Relaxed structures: GaN/Al0.8125Ga0.1875N on Al0.8125Ga0.1875N(0001)

Each layer is strained to the substrate's lattice, and an alloy is one quasirandom cell.

A superlattice of the two layers (Al19Ga29N48), relaxed in r2SCAN:
96
Lattice="6.234 0 0 -3.117 5.3988 0 0 0 30.7447" pbc="T T T"
N 1.557 0.899 0.641
N 4.679 0.902 0.649
N -0.002 3.598 0.636
N 3.121 3.601 0.649
Ga 0.002 1.802 1.322
Ga 3.117 1.799 1.319
Ga -1.556 4.5 1.322
Ga 1.557 4.498 1.316
N 0.001 1.8 3.27
N 3.116 1.799 3.268
N -1.557 4.5 3.27
N 1.558 4.499 3.266
Ga 1.559 0.9 3.934
Ga 4.675 0.899 3.93
Ga 0.001 3.6 3.934
Ga 3.117 3.599 3.93
N 1.558 0.9 5.882
N 4.675 0.899 5.879
N 0 3.599 5.882
N 3.116 3.599 5.879
Ga -0.001 1.799 6.543
Ga 3.117 1.8 6.542
Ga -1.559 4.498 6.543
Ga 1.559 4.499 6.543
N -0.002 1.799 8.49
N 3.117 1.799 8.49
N -1.56 4.498 8.49
N 1.558 4.499 8.49
Ga 1.558 0.899 9.149
Ga -0.001 3.599 9.15
Ga 4.674 0.899 9.153
Ga 3.116 3.598 9.153
N 1.558 0.899 11.097
N 4.673 0.899 11.103
N -0.001 3.599 11.098
N 3.115 3.598 11.103
Ga 0 1.799 11.76
Ga 3.114 1.798 11.766
Ga -1.559 4.499 11.76
Ga 1.556 4.497 11.765
N 0.001 1.8 13.708
N 3.113 1.797 13.718
N -1.558 4.499 13.708
N 1.554 4.496 13.718
Ga 1.553 0.897 14.383
Ga 4.677 0.9 14.373
Ga -0.005 3.596 14.382
Ga 3.118 3.6 14.373
N 1.523 0.879 16.345
N 4.71 0.919 16.322
N -0.036 3.579 16.345
N 3.151 3.62 16.322
Al 0.001 1.8 16.956
Ga 3.116 1.799 16.96
Al -1.557 4.499 16.956
Ga 1.557 4.498 16.962
N 0 1.8 18.852
N 3.119 1.801 18.908
N -1.558 4.499 18.852
N 1.56 4.5 18.913
Al 1.555 0.898 19.465
Al 4.681 0.904 19.479
Al -0.005 3.596 19.47
Al 3.124 3.602 19.479
N 1.559 0.9 21.351
N 4.677 0.903 21.363
N -0.002 3.598 21.36
N 3.12 3.599 21.363
Al 0.003 1.798 21.955
Al 3.116 1.799 21.961
Al -1.559 4.502 21.955
Al 1.56 4.5 21.954
N 0.004 1.761 23.835
N -1.59 4.521 23.835
N 1.591 4.518 23.84
N 3.115 1.798 23.858
Al 4.678 0.902 24.45
Al 3.12 3.6 24.45
Al 1.557 0.899 24.461
Ga -0.002 3.598 24.47
N 4.712 0.921 26.335
N 3.154 3.62 26.335
N 1.526 0.881 26.356
N -0.032 3.581 26.417
Al 0.003 1.793 26.993
Ga 3.119 1.801 26.992
Al -1.563 4.505 26.993
Ga 1.568 4.505 27.001
N 0.001 1.796 28.887
N 3.119 1.801 28.943
N -1.561 4.501 28.887
N 1.563 4.502 28.948
Al 1.554 0.897 29.5
Al 4.682 0.904 29.513
Al -0.005 3.596 29.493
Al 3.124 3.603 29.513

A superlattice of the two layers (Al21Ga27N48), relaxed in r2SCAN:
96
Lattice="6.234 0 0 -3.117 5.3988 0 0 0 30.7447" pbc="T T T"
N 0.001 1.801 0.624
N 3.117 1.799 0.621
N -1.557 4.5 0.624
N 1.558 4.499 0.62
Ga 1.559 0.9 1.302
Ga 4.676 0.9 1.298
Ga 0.001 3.6 1.302
Ga 3.117 3.599 1.299
N 1.559 0.9 3.256
N 4.676 0.9 3.254
N 0 3.599 3.256
N 3.117 3.599 3.254
Ga 0 1.8 3.922
Ga 3.118 1.8 3.921
Ga -1.559 4.499 3.922
Ga 1.559 4.499 3.922
N 0 1.799 5.878
N 3.117 1.8 5.877
N -1.559 4.499 5.878
N 1.559 4.499 5.878
Ga 1.559 0.9 6.545
Ga 4.675 0.9 6.545
Ga 0 3.599 6.545
Ga 3.117 3.599 6.545
N 1.558 0.9 8.5
N 4.675 0.9 8.501
N 0 3.599 8.5
N 3.117 3.599 8.501
Ga 0 1.8 9.167
Ga 3.117 1.799 9.168
Ga -1.559 4.499 9.167
Ga 1.558 4.499 9.167
N 0 1.799 11.121
N 3.116 1.799 11.122
N -1.559 4.499 11.121
N 1.558 4.499 11.122
Ga 1.558 0.899 11.788
Ga 4.675 0.9 11.788
Ga -0.001 3.599 11.788
Ga 3.117 3.599 11.788
N 1.557 0.899 13.742
N 4.675 0.899 13.742
N -0.001 3.599 13.742
N 3.116 3.599 13.742
Ga -0.001 1.799 14.411
Ga 3.116 1.799 14.408
Ga -1.559 4.498 14.411
Ga 1.558 4.498 14.41
N -0.001 1.8 16.37
N 3.116 1.799 16.367
N -1.559 4.498 16.37
N 1.558 4.498 16.371
Al 1.559 0.9 16.952
Al 4.673 0.9 16.954
Al 0 3.599 16.957
Al 3.116 3.597 16.954
N 1.56 0.901 18.838
N 4.672 0.9 18.842
N 0 3.599 18.846
N 3.116 3.596 18.842
Al 0 1.796 19.434
Al 3.115 1.798 19.446
Al -1.561 4.501 19.434
Al 1.559 4.5 19.439
N 0.001 1.76 21.317
N 3.114 1.798 21.344
N -1.592 4.52 21.317
N 1.59 4.517 21.325
Al 1.555 0.898 21.944
Al 4.677 0.901 21.935
Al 3.119 3.6 21.935
Ga -0.004 3.597 21.952
N 1.524 0.88 23.842
N 4.711 0.921 23.821
N 3.153 3.62 23.821
N -0.033 3.58 23.902
Al 0.002 1.793 24.479
Ga 3.118 1.8 24.477
Al -1.563 4.504 24.479
Ga 1.567 4.504 24.488
N 0 1.796 26.376
N 3.118 1.8 26.431
N -1.561 4.501 26.376
N 1.562 4.501 26.437
Al 1.554 0.897 26.993
Al 4.682 0.904 27.005
Al -0.006 3.596 26.986
Al 3.124 3.603 27.005
N 1.557 0.899 28.882
N 4.679 0.902 28.89
N -0.002 3.598 28.878
N 3.121 3.601 28.89
Al 0.002 1.801 29.483
Al 3.117 1.8 29.479
Al -1.557 4.5 29.483
Al 1.558 4.499 29.476
